Relaxed surfaces of TlSc13Te20 (C2/m)

Miller indices refer to the conventional cell with roughly a = 7.1 Å, b = 20.6 Å, c = 15.0 Å, beta = 99.1°. A slab's termination, or an adsorbate's site, needn't be the most stable one. Unless it was free, the lattice is the bulk crystal's, which may come from another functional.

A (001) slab (26 Sc, 40 Te and 2 Tl atoms), relaxed in r2SCAN+rVV10:
68
Lattice="10.9421 0 0 -4.6876 13.535 0 0 0 29.3314" pbc="T T F"
Tl 10.936 0.003 7.503
Te 8.547 0.476 9.616
Te 1.577 1.849 9.617
Te 5.465 3.208 9.585
Te -1.543 4.463 9.57
Te 2.325 5.909 9.575
Te 6.249 7.234 9.6
Te -0.775 8.593 9.6
Te 3.133 9.985 9.576
Te 7.054 11.218 9.583
Te -0.043 12.676 9.586
Sc 6.156 0.959 11.126
Sc 3.158 3.719 11.12
Sc 7.101 4.995 11.142
Sc -0.057 6.304 11.139
Sc 3.88 7.718 11.092
Sc 0.786 10.429 11.098
Sc 10.162 2.239 11.174
Sc -3.086 8.923 11.171
Sc 4.732 11.749 11.17
Sc -2.401 13.068 11.174
Te 10.934 0.005 12.965
Te 3.898 1.405 12.998
Te 7.796 2.731 13.006
Te 0.78 4.089 13.003
Te 4.668 5.451 12.995
Te -2.337 6.766 12.98
Te 1.586 8.165 12.982
Te 5.468 9.499 13.002
Te -1.569 10.852 13.005
Te 2.302 12.212 12.985
Sc 5.458 3.208 14.675
Sc -1.58 4.562 14.666
Sc 2.324 5.915 14.656
Sc 3.12 9.98 14.656
Sc -3.924 11.329 14.666
Sc -0.026 12.678 14.676
Te 6.197 0.958 16.349
Te 3.114 3.672 16.336
Te 7.003 5.034 16.328
Te -0.013 6.393 16.325
Te 3.885 7.718 16.334
Te 0.793 10.446 16.346
Te 4.664 11.806 16.326
Te -2.373 13.159 16.329
Te 10.119 2.358 16.351
Te -3.152 9.118 16.366
Sc 10.868 0.2 18.161
Sc 3.902 1.405 18.239
Sc 7.839 2.819 18.193
Sc 0.681 4.129 18.189
Sc 4.625 5.405 18.211
Sc -2.38 6.884 18.158
Sc 1.627 8.164 18.206
Sc 5.496 9.59 18.158
Sc -1.637 10.909 18.161
Sc 2.309 12.229 18.233
Te 8.558 0.53 19.732
Te 1.533 1.889 19.731
Te 2.318 5.915 19.747
Te 6.205 7.274 19.714
Te -0.764 8.647 19.715
Te 3.138 9.982 19.746
Te -3.959 11.44 19.749
Te 5.458 3.215 19.756
Te 9.325 4.661 19.762
Te -0.038 12.674 19.756
Tl -3.153 9.12 21.829

A (110) slab (52 Sc, 80 Te and 4 Tl atoms), relaxed in r2SCAN+rVV10:
136
Lattice="14.6451 0 0 -1.2191 21.8503 0 0 0 28.2583" pbc="T T F"
Te 11.006 13.188 6.995
Te 11.784 2.349 7.147
Te 8.496 6.577 7.849
Te 7.947 17.48 7.871
Sc 10.338 4.462 8.137
Sc 9.8 15.34 8.125
Te 5.363 0.299 8.348
Te 2.202 4.661 8.312
Te 1.604 15.627 8.29
Te 4.683 11.24 8.35
Te 11.481 9.281 8.591
Te 10.908 20.239 8.641
Sc 3.504 2.326 8.927
Sc 2.796 13.277 8.925
Sc 10.025 11.547 8.99
Sc 10.634 0.605 9.055
Te 8.416 2.802 9.315
Te 7.808 13.727 9.322
Tl 14.064 3.157 9.536
Sc 6.256 16.17 9.638
Sc 6.84 5.266 9.653
Te 4.892 7.362 9.656
Te 4.317 18.277 9.654
Sc 2.453 20.503 10.048
Te 1.657 0.689 10.142
Sc 2.983 9.636 10.056
Te 0.962 11.645 10.169
Te 11.74 5.398 10.314
Sc 9.985 7.716 10.264
Te 11.204 16.255 10.314
Sc 9.452 18.559 10.283
Te 7.93 9.874 10.563
Te 7.362 20.776 10.572
Sc 6.677 1.074 10.824
Sc 6.02 12.034 10.797
Sc 2.232 16.532 10.835
Sc 2.864 5.619 10.892
Te 4.929 3.42 11.123
Te 4.291 14.351 11.114
Te 1.082 7.822 11.169
Te 0.491 18.775 11.153
Te 11.744 1.419 11.508
Te 11.135 12.341 11.456
Sc 9.975 3.64 11.826
Sc 9.395 14.57 11.802
Te 8.054 6.018 12.02
Te 7.462 16.93 12.016
Sc 6.12 8.183 12.153
Sc 5.54 19.09 12.156
Te 4.249 10.4 12.483
Te 3.663 21.316 12.485
Sc 2.828 1.726 12.628
Te 1.146 4.002 12.601
Sc 2.184 12.659 12.601
Te 0.532 14.945 12.59
Te 11.155 8.511 12.841
Te 10.561 19.42 12.867
Sc 9.382 10.725 13.054
Sc 8.768 21.616 13.106
Te 8.015 1.985 13.244
Te 7.4 12.916 13.232
Te 4.217 6.472 13.613
Te 3.608 17.406 13.606
Sc 2.089 8.513 13.762
Sc 1.483 19.449 13.752
Te 0.479 10.873 14.028
Te -0.126 21.81 14.004
Tl 12.818 13.212 14.066
Tl 13.424 2.272 14.192
Te 11.118 4.612 14.23
Te 10.504 15.525 14.254
Sc 9.508 6.971 14.496
Sc 8.896 17.886 14.506
Te 7.381 9.012 14.645
Te 6.77 19.928 14.652
Te 4.197 2.568 15.026
Te 3.583 13.499 15.014
Sc 2.215 4.759 15.204
Sc 1.61 15.718 15.152
Te 0.442 6.973 15.417
Te -0.183 17.914 15.391
Sc 8.769 13.758 15.63
Te 11.066 0.539 15.668
Sc 9.413 2.825 15.657
Te 10.452 11.482 15.657
Te 7.349 5.084 15.776
Te 6.715 16.019 15.773
Sc 5.477 7.301 16.106
Sc 4.838 18.244 16.102
Te 3.543 9.466 16.239
Te 2.916 20.404 16.242
Sc 1.622 11.844 16.433
Sc 2.202 0.914 16.457
Te 0.463 3.143 16.803
Te -0.147 14.065 16.75
Te 7.307 1.133 17.144
Te 10.515 7.662 17.09
Te 6.669 12.064 17.135
Te 9.887 18.559 17.105
Sc 8.733 9.866 17.366
Sc 4.921 14.41 17.434
Sc 8.146 20.802 17.423
Sc 5.577 3.45 17.462
Te 3.667 5.61 17.695
Te 3.016 16.558 17.687
Te -0.142 10.086 17.944
Te -0.826 21.079 17.945
Sc 1.613 7.768 17.995
Sc 0.927 18.775 17.975
Te 10.636 3.839 18.089
Te 9.94 14.795 18.117
Sc 8.615 5.848 18.202
Sc 7.925 16.832 18.21
Te 6.705 8.122 18.602
Sc 4.758 10.218 18.605
Te 6.061 19.057 18.605
Sc 4.122 21.165 18.62
Tl 12.178 12.327 18.722
Te 3.789 1.757 18.936
Te 3.182 12.682 18.943
Sc 0.963 14.879 19.203
Sc 8.801 2.207 19.334
Sc 1.572 3.937 19.268
Sc 8.094 13.158 19.331
Te -0.53 17.095 19.617
Te 0.116 6.203 19.667
Te 6.914 4.244 19.908
Te 9.396 10.823 19.946
Te 6.234 15.185 19.91
Te 8.775 21.707 19.968
Sc 1.797 0.144 20.133
Sc 1.259 11.022 20.122
Te 3.101 8.907 20.409
Te 2.431 19.855 20.387
Te -0.186 13.136 21.111
Te 0.592 2.296 21.263

A (111) slab (26 Sc, 40 Te and 2 Tl atoms), relaxed in r2SCAN+rVV10 with the first 28 atoms held:
68
Lattice="10.9421 0 0 3.1596 17.0732 0 0 0 28.3845" pbc="T T F"
Te 10.2 2.96 11.817
Te 12.559 15.994 11.998
Te 11.808 11.942 12.097
Sc 0.794 0.582 12.474
Sc 1.634 4.769 12.527
Sc 3.258 13.442 12.464
Te 3.944 6.349 12.938
Te 3.131 2.243 12.987
Te 5.509 15.274 13.101
Te 4.766 11.155 13.17
Sc 5.553 4.046 13.555
Sc 7.114 12.726 13.712
Te 7.882 5.657 13.922
Te 7.073 1.558 14.093
Te 9.411 14.507 14.291
Te 8.603 10.408 14.462
Sc 9.371 3.339 14.672
Sc 10.931 12.02 14.83
Te 11.719 4.911 15.214
Te 10.975 0.791 15.283
Te 12.54 9.716 15.446
Te 13.353 13.822 15.398
Sc 2.285 2.623 15.92
Sc 3.908 11.297 15.858
Sc 4.748 15.483 15.91
Te 4.676 4.123 16.287
Te 3.925 0.071 16.386
Te 6.284 13.105 16.568
Te 7.165 15.52 7.371
Sc 9.596 16.202 8.351
Te 8.569 0.985 8.483
Te 11.102 13.94 8.728
Sc 13.261 15.726 9.289
Te 2.557 4.431 9.492
Te 1.512 0.429 9.678
Te 3.97 13.451 9.682
Te 7.071 7.387 9.89
Sc 6.315 15.05 9.991
Sc 3.76 2.072 10.287
Sc 4.788 5.91 10.37
Te 6.297 3.559 10.624
Te 7.8 12.72 10.907
Te 8.624 16.736 10.98
Sc 8.646 5.494 11.236
Tl 9.253 9.582 11.208
Sc 7.884 1.28 11.298
Te 11.011 6.853 11.43
Sc 10.152 14.14 11.49
Sc 6.333 1.925 16.895
Te 5.473 9.213 16.954
Sc 7.839 10.572 17.149
Sc 8.601 14.785 17.087
Tl 7.231 6.484 17.176
Te 11.02 16.403 17.404
Te 8.685 3.346 17.478
Te 10.187 12.507 17.76
Sc 11.696 10.155 18.014
Sc 12.725 13.994 18.097
Sc 10.169 1.016 18.394
Te 9.414 8.678 18.494
Te 1.572 2.614 18.702
Te 4.03 15.636 18.706
Te 2.985 11.634 18.892
Sc 3.224 0.34 19.095
Te 5.383 2.126 19.656
Te 7.916 15.081 19.901
Sc 10.048 16.937 20.034
Te 9.32 0.546 21.014

A (001) slab (13 Sc, 20 Te and 1 Tl atoms), relaxed in r2SCAN+rVV10 with the first 13 atoms held:
34
Lattice="7.1619 0 0 3.581 10.3396 0 0 0 27.2385" pbc="T T F"
Sc 2.335 0 12.573
Sc 2.335 4.13 12.573
Sc 5.915 6.21 12.573
Te 1.111 2.08 14.231
Te 4.692 8.26 14.231
Te 4.661 0 14.263
Te 4.721 4.151 14.251
Te 8.302 6.189 14.251
Sc 6.977 0 16.032
Sc 3.472 2.02 16.078
Sc 7.149 4.206 16.139
Sc 3.568 6.134 16.139
Sc 7.053 8.319 16.078
Te 2.441 0 7.516
Te 2.345 4.115 7.529
Te 5.926 6.224 7.529
Te 5.956 2.079 7.552
Te 9.537 8.26 7.552
Sc 4.725 4.16 9.027
Sc 8.306 6.179 9.027
Sc 4.829 0 9.075
Sc 1.191 1.992 9.076
Sc 4.772 8.347 9.076
Te 0 0 10.929
Te 7.128 4.161 10.938
Te 3.547 6.178 10.938
Te 3.56 2.071 10.959
Te 7.141 8.268 10.959
Te 5.899 2.092 17.643
Te 9.48 8.248 17.643
Te 2.205 0 17.677
Te 2.343 4.114 17.697
Te 5.924 6.225 17.697
Tl 4.669 0 19.726

A (13-2) slab (39 Sc, 60 Te and 3 Tl atoms), relaxed in r2SCAN+rVV10 with the first 36 atoms held:
102
Lattice="14.9103 0 0 6.3861 16.6004 0 0 0 27.6542" pbc="T T F"
Te 13.768 8.09 11.569
Te 13.163 3.282 11.768
Sc 10.88 1.63 12.01
Te 14.334 12.17 11.986
Sc 12.077 10.28 12.334
Te 14.982 16.2 12.299
Te 9.812 8.515 12.503
Te 9.119 3.757 12.603
Sc 12.658 14.436 12.553
Sc 6.853 1.992 12.772
Te 10.334 12.673 12.808
Te 4.596 0.103 13.12
Sc 8.051 10.643 13.097
Te 5.767 8.99 13.339
Te 5.162 4.182 13.537
Sc 2.927 2.435 13.642
Te 6.339 13.136 13.661
Te 0.551 0.573 14.011
Sc 19.043 11.183 14.048
Te 16.69 9.59 14.208
Te 16.126 4.643 14.281
Sc 19.544 15.421 14.284
Te 17.256 13.638 14.543
Sc 13.802 3.008 14.559
Tl 14.34 7.364 14.712
Te 11.424 1.089 14.881
Sc 14.879 11.719 14.865
Te 12.554 10.084 15.143
Sc 15.522 15.907 15.14
Te 11.991 5.137 15.216
Sc 9.637 3.544 15.376
Te 13.219 14.154 15.413
Te 7.431 1.591 15.763
Sc 10.843 12.292 15.782
Te 8.608 10.545 15.887
Te 8.003 5.737 16.085
Te 14.989 6.733 7.355
Te 9.801 16.48 7.373
Te 4.355 9.928 7.535
Te 20.103 13.837 7.954
Sc 7.301 15.784 8.048
Te 16.164 14.503 8.143
Sc 16.972 8.38 8.163
Te 14.19 1.382 8.3
Sc 17.738 12.076 8.473
Te 10.982 6.747 8.64
Te 15.321 10.601 8.636
Sc 18.394 16.15 8.746
Sc 13.214 8.323 8.788
Te 10.277 1.732 9.208
Te 11.426 10.71 9.305
Te 6.895 7.349 9.443
Sc 14.571 16.453 9.506
Sc 9.369 8.645 9.743
Te 12.228 14.636 9.729
Te 6.392 2.046 9.894
Sc 4.06 0.389 10.119
Sc 9.946 12.919 10.064
Te 7.565 11.226 10.164
Tl 4.842 5.059 10.254
Sc 5.171 9.29 10.392
Te 8.06 15.207 10.721
Te 17.735 7.661 10.777
Sc 5.806 13.4 10.769
Te 2.348 2.632 10.855
Sc 14.86 1.161 11.096
Te 18.392 11.756 11.185
Sc 15.977 9.849 11.44
Te 19.008 15.758 11.497
Te 9.178 14.678 16.149
Sc 5.738 4.074 16.269
Te 3.459 2.06 16.552
Sc 6.929 12.71 16.577
Te 4.005 6.239 16.843
Sc 1.098 0.405 16.87
Te 4.646 11.053 16.867
Te 20.12 15.168 17.075
Sc 16.552 4.511 17.214
Te 14.319 2.566 17.483
Sc 17.82 13.192 17.597
Te 15.463 11.6 17.759
Sc 12.604 4.938 17.929
Te 14.86 6.562 17.973
Te 16.052 15.587 17.988
Sc 13.769 13.801 18.139
Sc 8.054 1.233 18.422
Te 10.264 2.971 18.377
Te 11.507 12.128 18.58
Sc 8.639 5.379 18.821
Sc 9.807 14.376 18.85
Tl 9.094 9.349 19.037
Te 6.346 3.392 19.211
Sc 3.928 1.803 19.273
Te 10.977 6.769 19.279
Sc 4.696 5.694 19.437
Te 7.657 12.546 19.418
Te 12.209 16.083 19.397
Sc 5.923 14.64 19.72
Te 1.706 0.001 19.768
Te 2.512 4.044 20.148
Te 6.888 7.158 20.207
Te 18.469 13.551 20.34

A (110) slab (26 Sc, 40 Te and 2 Tl atoms), relaxed in r2SCAN+rVV10 with the first 24 atoms held:
68
Lattice="10.9421 0 0 0.8158 14.6224 0 0 0 28.1403" pbc="T T F"
Sc 7.897 10.158 11.763
Te 5.475 8.277 11.945
Sc 3.138 6.548 12.123
Te 0.801 4.833 12.335
Sc 9.354 2.968 12.582
Te 7.011 1.365 12.65
Te 3.12 11.604 12.951
Sc 0.773 9.945 13.068
Te 9.417 8.08 13.231
Te 4.693 4.602 13.632
Sc 2.442 2.667 13.762
Te 10.992 1.143 14.011
Tl 9.414 13.532 14.129
Te 7.02 11.299 14.247
Sc 4.628 9.775 14.496
Te 2.377 7.84 14.626
Te 8.596 4.362 15.027
Sc 6.298 2.496 15.191
Te 3.95 0.838 15.307
Te 11.001 11.077 15.608
Sc 8.659 9.474 15.677
Te 6.269 7.609 15.923
Sc 3.932 5.894 16.135
Te 1.595 4.165 16.313
Te 9.378 11.719 7.005
Tl 11.358 14.187 7.365
Te 4.871 8.954 7.868
Sc 7.091 10.653 8.154
Te 6.396 2.411 8.306
Te 10.903 5.318 8.29
Te 2.323 12 8.632
Sc 8.777 3.554 8.901
Sc 10.95 10.576 9.059
Te 8.62 8.561 9.245
Sc 6.085 7.08 9.546
Te 3.888 5.278 9.603
Sc 1.534 3.523 9.955
Te 10.315 1.624 10.134
Te 6.277 12.094 10.328
Sc 3.902 10.448 10.395
Te 1.578 8.488 10.525
Sc 10.216 6.723 10.769
Sc 5.507 3.114 10.881
Te 7.793 5.103 11.075
Te 3.152 1.547 11.18
Te 10.195 11.805 11.443
Sc 10.117 2.29 16.474
Te 7.813 0.635 16.757
Te 3.916 10.903 17.025
Te 10.212 7.361 17.19
Sc 1.566 9.316 17.406
Sc 7.798 5.722 17.53
Te 5.504 3.956 17.696
Te 0.766 0.366 17.902
Sc 3.165 1.993 17.925
Te 7.711 10.832 18.082
Sc 5.56 8.958 18.299
Te 3.193 7.166 18.63
Sc 0.975 5.337 18.729
Te 9.385 3.866 18.985
Sc 7.047 1.753 19.228
Sc 9.231 8.94 19.365
Te 4.708 0.404 19.55
Te 0.702 10.05 19.931
Te 7.108 7.153 19.962
Sc 10.889 1.762 20.132
Te 2.184 3.504 20.407
Te 8.652 0.657 21.201

A (110) slab (26 Sc, 40 Te and 2 Tl atoms), relaxed in r2SCAN+rVV10 with the first 26 atoms held:
68
Lattice="10.9421 0 0 0.8158 14.6224 0 0 0 27.8576" pbc="T T F"
Sc 3.092 2.02 11.543
Te 5.468 3.962 11.489
Te 0.782 0.404 11.782
Te 7.882 10.695 11.968
Sc 5.553 9.068 12.26
Te 3.131 7.187 12.442
Sc 0.794 5.458 12.621
Te 9.399 3.743 12.832
Te 4.668 0.275 13.148
Sc 7.01 1.878 13.079
Te 0.777 10.514 13.449
Sc 9.371 8.855 13.565
Te 7.073 6.99 13.728
Te 2.349 3.512 14.129
Sc 0.098 1.577 14.26
Te 8.649 0.053 14.508
Tl 7.07 12.442 14.626
Te 4.676 10.209 14.744
Sc 2.285 8.685 14.993
Te 10.975 6.75 15.124
Te 6.252 3.272 15.524
Sc 3.954 1.406 15.688
Te 2.422 14.37 15.804
Te 8.657 9.987 16.105
Sc 6.315 8.383 16.174
Te 3.925 6.519 16.42
Te 4.59 4.404 7.411
Te 11.015 1.372 7.619
Te 7.056 10.868 7.633
Tl 9.417 13.388 7.864
Sc 2.485 2.594 7.994
Te 2.559 7.981 8.376
Sc 4.81 9.649 8.674
Te 8.533 4.347 8.802
Sc 6.239 2.684 9.121
Te 4.071 0.712 9.206
Te 10.972 10.966 9.216
Sc 8.635 9.566 9.527
Sc 3.903 5.936 9.75
Te 6.343 7.557 9.773
Sc 10.108 2.269 10.141
Te 1.566 4.192 10.156
Te 7.783 0.661 10.506
Sc 1.625 9.351 10.889
Te 3.966 11.046 10.881
Te 10.209 7.399 11.061
Sc 7.903 5.596 11.245
Sc 1.541 4.781 16.562
Sc 7.91 1.185 17.101
Te 10.25 3.055 17.099
Te 6.31 14.191 17.333
Te 7.792 6.201 17.377
Te 1.484 9.772 17.607
Sc 10.203 8.078 17.755
Sc 5.466 4.513 17.963
Te 3.109 2.898 18.129
Sc 0.859 0.753 18.318
Te 5.398 9.7 18.666
Te 10.23 14.103 18.691
Sc 3.204 7.837 18.772
Te 0.965 5.963 19.068
Sc 9.272 4.846 19.282
Sc 4.712 1.051 19.497
Te 7.128 2.828 19.65
Sc 6.713 7.559 19.73
Te 4.615 5.935 20.441
Te 3.331 14.449 20.434
Te 9.248 7.47 20.717

A (010) slab (26 Sc, 40 Te and 2 Tl atoms), relaxed in r2SCAN+rVV10 with the first 34 atoms held:
68
Lattice="7.1619 0 0 2.4929 14.4314 0 0 0 35.6656" pbc="T T F"
Te 1.255 2.093 13.67
Te 3.633 5.538 13.707
Sc 1.246 7.216 13.686
Te 6.022 8.893 13.707
Te 8.4 12.338 13.67
Sc 6.061 3.649 13.762
Sc 3.594 10.782 13.762
Sc 2.48 3.649 15.69
Te 7.214 5.538 15.745
Te 2.441 8.893 15.745
Sc 7.175 10.782 15.69
Te 4.836 2.093 15.782
Sc 4.827 7.216 15.766
Te 4.819 12.338 15.782
Te 1.233 2.185 17.79
Te 3.604 5.557 17.816
Te 6.051 8.874 17.816
Te 8.421 12.246 17.79
Sc 5.965 3.711 17.876
Sc 3.69 10.721 17.876
Tl 0 0 19.896
Te 4.683 2.152 19.896
Sc 2.308 3.756 19.896
Te 7.154 5.525 19.896
Sc 4.827 7.216 19.896
Te 2.501 8.906 19.896
Sc 7.347 10.675 19.896
Te 4.972 12.279 19.896
Sc 5.965 3.711 21.916
Sc 3.69 10.721 21.916
Te 1.233 2.185 22.003
Te 3.604 5.557 21.976
Te 6.051 8.874 21.976
Te 8.421 12.246 22.003
Te 4.613 2.61 7.129
Te 7.279 5.674 7.426
Sc 2.316 3.953 7.893
Tl 3.834 0.164 9.189
Sc 5.856 3.857 9.311
Te 8.81 12.116 9.273
Te 6.078 9.071 9.42
Te 1.06 2.144 9.568
Sc 8.135 7.139 9.641
Te 3.549 5.713 9.681
Sc 3.87 10.698 9.968
Sc 7.407 10.852 11.382
Te 4.832 2.258 11.539
Sc 2.385 3.713 11.611
Te 2.444 8.869 11.62
Te 7.128 5.53 11.689
Te 4.987 12.406 11.771
Te 4.722 2.018 23.951
Te 7.246 5.576 24.035
Sc 4.814 7.163 23.99
Te 2.514 8.953 24.04
Sc 7.17 10.781 24.067
Te 4.795 12.24 24.097
Sc 2.339 3.603 24.254
Sc 5.93 3.699 25.73
Sc 1.463 7.392 26.048
Te 3.692 5.523 26.138
Te 6.055 8.778 26.058
Te 8.472 12.385 26.058
Sc 3.661 10.726 26.327
Te 1.051 2.452 26.44
Sc 7.262 10.65 27.812
Te 2.265 8.84 28.258
Te 4.944 11.84 28.526

A (13-1) slab (39 Sc, 60 Te and 3 Tl atoms), relaxed in r2SCAN+rVV10 with the first 44 atoms held:
102
Lattice="14.9103 0 0 -3.364 14.7901 0 0 0 30.0079" pbc="T T F"
Te -1.691 9.552 11.879
Te 0.002 1.649 12.02
Sc 0.611 11.308 12.129
Te 4.651 6.095 12.296
Te 2.9 13.089 12.402
Sc 6.917 7.833 12.65
Sc 8.641 0.228 12.655
Te 10.966 1.872 12.866
Te 9.174 9.742 12.868
Te 0.607 6.306 13.234
Te -1.094 13.311 13.392
Sc 2.89 7.957 13.485
Sc 4.477 0.502 13.593
Te 5.174 9.983 13.801
Te 6.83 2.072 13.904
Tl 9.18 4.349 14.072
Sc 7.498 11.744 14.072
Te 11.529 6.626 14.24
Te 9.822 13.505 14.344
Sc -1.027 8.196 14.552
Sc 0.559 0.741 14.66
Te 1.179 10.177 14.752
Te 2.843 2.392 14.911
Te 7.394 6.825 15.279
Te 5.822 13.746 15.276
Sc 11.443 0.865 15.495
Sc 9.718 8.47 15.49
Te 12.096 10.399 15.743
Te 13.708 2.603 15.849
Sc -0.526 12.18 16.015
Te 3.448 7.049 16.124
Te 1.777 13.936 16.265
Sc 7.517 1.034 16.456
Sc 5.683 8.751 16.534
Te 8.059 10.639 16.725
Te 9.752 2.736 16.866
Sc 10.362 12.395 16.975
Te -0.509 7.183 17.142
Te -2.26 14.176 17.248
Sc 3.481 1.315 17.501
Sc 1.757 8.92 17.496
Te 5.806 2.96 17.712
Te 4.014 10.829 17.714
Te 10.357 7.393 18.08
Te 9.814 5.841 6.846
Te -0.78 8.789 7.896
Te 5.801 5.538 8.092
Sc 11.817 7.166 8.082
Te 4.112 12.426 8.48
Sc 8.058 6.962 8.693
Te 11.839 0.884 8.82
Tl -0.433 3.368 9.101
Te 1.745 5.755 9.099
Sc 6.13 14.31 9.133
Te 10.183 9.159 9.186
Sc -2.272 10.643 9.389
Te 0.061 12.47 9.504
Sc 4.183 7.028 9.702
Te 6.308 9.077 9.918
Sc 2.36 14.267 9.921
Te 7.819 1.431 10.143
Te 11.058 12.895 10.104
Te 12.573 5.71 10.387
Sc 0.01 7.397 10.479
Te 3.937 1.475 10.941
Te 2.326 9.327 10.889
Sc -1.634 14.441 10.851
Sc 4.642 11.04 10.952
Sc 12.654 0.013 11.324
Te 8.607 5.924 11.294
Te 6.963 12.847 11.438
Sc 10.822 7.651 11.646
Te 8.57 14.398 18.172
Sc 14.231 1.538 18.42
Sc 12.68 9.027 18.474
Te 0.033 11.127 18.642
Te 1.634 3.167 18.751
Sc 2.321 12.933 18.952
Sc 8.708 9.37 19.12
Tl 4.081 5.266 19.177
Te 6.385 7.736 19.202
Te 4.65 14.618 19.196
Sc 10.207 1.876 19.589
Te 10.882 11.191 19.606
Te 12.585 3.44 19.814
Te 4.012 0.04 20.191
Te 2.41 7.946 20.207
Sc 4.633 9.719 20.167
Sc 6.181 2.071 20.356
Sc 9.229 13.26 20.595
Te 8.499 3.411 21.046
Te 7.169 11.117 21.045
Te -3.345 14.782 20.987
Sc 0.717 9.921 21.061
Te -1.586 8.594 21.234
Sc 2.19 2.135 21.317
Sc 5.488 13.242 21.432
Te 3.041 11.771 21.687
Te 4.47 3.591 21.957
Sc 13.316 2.009 22.064
Te 10.902 0.241 22.207
Te 0.463 3.302 23.195
